Relaxed point defects in PCu3S4 (I-42m)

Each is one defect in a periodic cell, named by the atoms that it adds and removes. Nearby atoms may have rearranged, and its site needn't be the most stable one. Unless it was free, the lattice is the bulk crystal's, which may come from another functional.

One interstitial H atom (Cu18HP6S24, charge +1), loosely relaxed in r2SCAN+rVV10:
49
Lattice="2.5838 -7.7515 -5.0783 2.5838 7.7515 -5.0783 7.7515 -2.5838 5.0783" pbc="T T T"
Cu 5.161 -2.565 -7.616
Cu 5.124 2.622 -7.574
Cu 8.301 -0.369 -7.133
S 3.75 -3.763 -6.311
S 6.538 -1.4 -6.265
S 3.748 1.389 -6.287
Cu 5.162 -5.134 -5.109
Cu 5.123 -0.01 -5.092
Cu 10.248 0.004 -5.103
Cu 5.074 5.134 -5.131
P 7.714 -2.618 -5.035
P 7.701 2.603 -5.037
S 3.664 -6.434 -3.942
S 11.679 -3.804 -3.876
S 6.512 1.365 -3.871
S 3.758 3.79 -3.855
S 6.492 -3.779 -3.838
S 3.763 -1.387 -3.846
S 8.924 -1.392 -3.845
H 4.367 -7.421 -3.315
Cu 7.773 -5.089 -2.561
Cu 10.258 2.575 -2.586
Cu 5.141 -2.552 -2.511
Cu 10.324 -2.573 -2.547
Cu 2.577 0.013 -2.546
Cu 7.734 0.008 -2.537
Cu 5.148 2.594 -2.546
Cu 7.627 5.237 -2.521
S 1.142 -1.199 -1.27
S 9.103 -9.113 -1.233
S 6.388 -6.239 -1.199
S 3.951 -3.961 -1.207
S 9.135 -3.95 -1.198
S 6.339 -1.17 -1.205
S 3.947 1.21 -1.223
S 9.114 1.194 -1.208
S 6.327 3.959 -1.189
P 10.223 5.094 -0.09
P 10.312 -5.162 0.007
Cu 7.7 -2.595 0.008
P 5.142 0.02 -0.006
P 10.305 -0.003 0.012
Cu 7.703 2.54 0
S 3.872 -1.208 1.136
S 9.096 -6.367 1.208
S 9.105 -1.216 1.202
S 6.286 -3.91 1.251
S 6.319 1.196 1.252
Cu 7.752 0.006 2.51

One interstitial H atom (Cu18HP6S24, charge -1), loosely relaxed in r2SCAN+rVV10:
49
Lattice="2.5838 -7.7515 -5.0783 2.5838 7.7515 -5.0783 7.7515 -2.5838 5.0783" pbc="T T T"
Cu 5.226 -2.564 -7.519
S 3.815 -3.775 -6.261
S 6.634 -1.353 -6.273
S 3.791 1.43 -6.275
P 2.607 -2.592 -5.067
Cu 5.209 0.016 -5.084
Cu 10.296 0.034 -5.076
P 2.617 2.624 -5.05
Cu 5.114 -5.267 -5.011
P 7.781 -2.572 -5.049
S 3.66 -6.656 -3.979
S 6.549 -3.792 -3.877
S 3.809 -1.354 -3.875
S 6.568 1.41 -3.86
S 8.951 -1.348 -3.812
S 3.813 3.829 -3.819
S 11.657 -3.825 -3.666
Cu 5.099 -7.674 -2.634
Cu 2.652 -5.243 -2.594
Cu 5.176 -2.575 -2.559
Cu 2.641 0.059 -2.555
Cu 7.742 -5.14 -2.511
Cu 7.76 0.054 -2.492
Cu 5.225 2.634 -2.517
Cu 10.287 -2.536 -2.45
S 9.089 -9.015 -1.257
S 1.338 -1.24 -1.285
S 6.344 -6.37 -1.228
S 3.984 -3.986 -1.233
S 9.127 -3.971 -1.165
S 6.375 -1.196 -1.211
S 4.018 1.234 -1.214
S 9.171 1.245 -1.181
S 6.413 4.013 -1.184
H 9.211 4.03 -1.028
P 10.035 4.853 -0.257
P 5.191 -5.152 -0.004
Cu 2.616 -2.623 -0.022
Cu 7.763 -2.552 0.045
P 5.168 0.004 0
Cu 7.753 2.579 0.12
S 9.18 -6.402 1.195
S 6.38 -3.954 1.244
S 3.937 -1.17 1.173
S 9.153 -1.151 1.24
S 6.339 1.214 1.236
Cu 7.846 -5.183 2.483
Cu 5.163 -2.491 2.491
Cu 7.767 0.062 2.533

One interstitial H atom (Cu18HP6S24, atomic moments summing to 0.7 μB), loosely relaxed in r2SCAN+rVV10:
49
Lattice="2.5838 -7.7515 -5.0783 2.5838 7.7515 -5.0783 7.7515 -2.5838 5.0783" pbc="T T T"
Cu 5.13 -2.539 -7.644
Cu 5.119 2.693 -7.472
Cu 8.341 -0.362 -7.108
S 3.759 -3.765 -6.326
S 6.548 -1.398 -6.296
S 3.74 1.384 -6.307
Cu 5.254 -5.075 -5.126
P 7.74 -2.593 -5.055
Cu 5.132 -0.01 -5.114
Cu 10.307 -0.044 -5.128
Cu 5.005 5.159 -5.102
P 7.705 2.622 -5.042
S 11.578 -3.9 -3.918
S 3.774 -1.388 -3.863
S 8.933 -1.366 -3.852
S 6.5 1.38 -3.888
S 3.722 3.771 -3.856
S 3.856 -6.14 -3.791
S 6.538 -3.743 -3.843
H 4.49 -7.202 -3.239
Cu 7.779 -5.089 -2.56
Cu 10.331 -2.594 -2.572
Cu 7.684 -0.003 -2.557
Cu 10.245 2.49 -2.638
Cu 5.11 2.577 -2.559
Cu 5.15 -2.555 -2.526
Cu 2.531 -0.04 -2.54
Cu 7.594 5.237 -2.548
S 9.092 -9.188 -1.25
S 1.108 -1.303 -1.337
S 6.422 -6.234 -1.162
S 9.137 -3.947 -1.19
S 6.332 -1.184 -1.193
S 3.927 1.18 -1.247
S 9.087 1.158 -1.227
S 6.306 3.945 -1.218
S 3.958 -3.885 -1.132
P 10.253 5.025 -0.052
P 10.326 -5.172 -0.005
Cu 7.694 -2.604 0.023
P 5.118 0.008 -0.005
P 10.282 -0.026 0.003
Cu 7.642 2.483 -0.03
S 3.838 -1.195 1.132
S 9.125 -6.391 1.179
S 9.09 -1.221 1.216
S 6.289 -3.931 1.273
S 6.302 1.17 1.255
Cu 7.723 -0.025 2.554
